Relaxed crystal structures

Ba3Pt4As4 (Immm), relaxed in r2SCAN:
{"group": "Immm", "cell": {"a": 4.498, "b": 4.714, "c": 24.8}, "sites": [["Ba", "2a", 0, 0, 0], ["Ba", "4j", 0.5, 0, 0.1483], ["Pt", "4i", 0, 0, 0.4439], ["Pt", "4j", 0.5, 0, 0.2945], ["As", "4i", 0, 0, 0.2487], ["As", "4j", 0.5, 0, 0.4007]]}

BaPt2Au (R-3m), relaxed in r2SCAN:
{"group": "R-3m", "cell": {"a": 4.664, "c": 16.2}, "sites": [["Ba", "3a", 0, 0, 0], ["Au", "3b", 0, 0, 0.5], ["Pt", "6c", 0, 0, 0.1818]]}

BaPt2Cu (R-3m), relaxed in r2SCAN:
{"group": "R-3m", "cell": {"a": 4.473, "c": 16.345}, "sites": [["Ba", "3a", 0, 0, 0], ["Cu", "3b", 0, 0, 0.5], ["Pt", "6c", 0, 0, 0.1835]]}

BaPt2Ag (R-3m), relaxed in r2SCAN:
{"group": "R-3m", "cell": {"a": 4.673, "c": 16.19}, "sites": [["Ba", "3a", 0, 0, 0], ["Ag", "3b", 0, 0, 0.5], ["Pt", "6c", 0, 0, 0.1821]]}

BaPt2Au (R-3m), relaxed in PBEsol:
{"group": "R-3m", "cell": {"a": 4.626, "c": 16.054}, "sites": [["Ba", "3a", 0, 0, 0], ["Au", "3b", 0, 0, 0.5], ["Pt", "6c", 0, 0, 0.1818]]}

BaPt2Au (P63/mmc), relaxed in r2SCAN:
{"group": "P6_3/mmc", "cell": {"a": 4.66, "c": 10.821}, "sites": [["Ba", "2c", "1/3", "2/3", 0.25], ["Au", "2a", 0, 0, 0], ["Pt", "4f", "1/3", "2/3", 0.5232]]}

Ba2Pt5Hg (P2/m), relaxed in r2SCAN:
{"group": "P2/m", "cell": {"a": 8.079, "b": 4.647, "c": 6.063, "beta": 116.7}, "sites": [["Ba", "1a", 0, 0, 0], ["Ba", "1e", 0.5, 0.5, 0], ["Hg", "1g", 0.5, 0, 0.5], ["Pt", "1f", 0, 0.5, 0.5], ["Pt", "2m", 0.1776, 0, 0.5499], ["Pt", "2n", 0.6895, 0.5, 0.5512]]}

Ba2Pt5Au (P2/m), relaxed in r2SCAN:
{"group": "P2/m", "cell": {"a": 8.003, "b": 4.622, "c": 6.05, "beta": 116.37}, "sites": [["Ba", "1a", 0, 0, 0], ["Ba", "1e", 0.5, 0.5, 0], ["Au", "1g", 0.5, 0, 0.5], ["Pt", "1f", 0, 0.5, 0.5], ["Pt", "2m", 0.1784, 0, 0.544], ["Pt", "2n", 0.6846, 0.5, 0.5442]]}

Ba4Pt9Au3 (R-3m), relaxed in r2SCAN:
{"group": "R-3m", "cell": {"a": 9.282, "c": 16.229}, "sites": [["Ba", "3a", 0, 0, 0], ["Ba", "9e", 0.5, 0, 0], ["Pt", "3b", 0, 0, 0.5], ["Au", "9d", 0.5, 0, 0.5], ["Pt", "6c", 0, 0, 0.1816], ["Pt", "18h", 0.4985, 0.5015, 0.1815]]}

Ba4Pt11In (R-3m), relaxed in r2SCAN:
{"group": "R-3m", "cell": {"a": 9.211, "c": 16.333}, "sites": [["Ba", "3a", 0, 0, 0], ["Ba", "9e", 0.5, 0, 0], ["In", "3b", 0, 0, 0.5], ["Pt", "9d", 0.5, 0, 0.5], ["Pt", "6c", 0, 0, 0.1819], ["Pt", "18h", 0.5014, 0.4986, 0.1843]]}

Ba4Pt11In (R3m), relaxed in r2SCAN:
{"group": "R3m", "cell": {"a": 11.308, "c": 27.01}, "sites": [["Ba", "3a", 0, 0, 0], ["Ba", "9b", 0.4907, 0.5093, -0.0004], ["Ba", "3a", 0, 0, 0.1404], ["Ba", "9b", 0.4999, 0.5001, 0.1392], ["Ba", "3a", 0, 0, 0.8595], ["Ba", "9b", 0.5, 0.5, 0.8589], ["Pt", "3a", 0, 0, 0.4986], ["Pt", "9b", 0.5003, 0.4997, 0.4991], ["Pt", "3a", 0, 0, 0.331], ["In", "9b", 0.4974, 0.5026, 0.3322], ["Pt", "3a", 0, 0, 0.6672], ["Pt", "9b", 0.4959, 0.5041, 0.6676], ["Pt", "9b", 0.25, 0.75, 0.081], ["Pt", "9b", 0.7493, 0.2507, 0.0811], ["Pt", "18c", 0.25, 0, 0.081], ["Pt", "9b", 0.2498, 0.7502, 0.918], ["Pt", "9b", 0.7486, 0.2514, 0.9173], ["Pt", "18c", 0.2497, -0.0021, 0.9179]]}

Ba4Pt11In (R3m), relaxed in r2SCAN:
{"group": "R3m", "cell": {"a": 9.156, "c": 16.481}, "sites": [["Ba", "3a", 0, 0, -0.004], ["Ba", "9b", 0.5115, 0.4885, -0.0063], ["Pt", "3a", 0, 0, 0.5025], ["Pt", "9b", 0.5011, 0.4989, 0.4825], ["In", "3a", 0, 0, 0.2035], ["Pt", "3a", 0, 0, 0.8146], ["Pt", "9b", 0.5, 0.5, 0.1739], ["Pt", "9b", 0.5003, 0.4997, 0.8068]]}
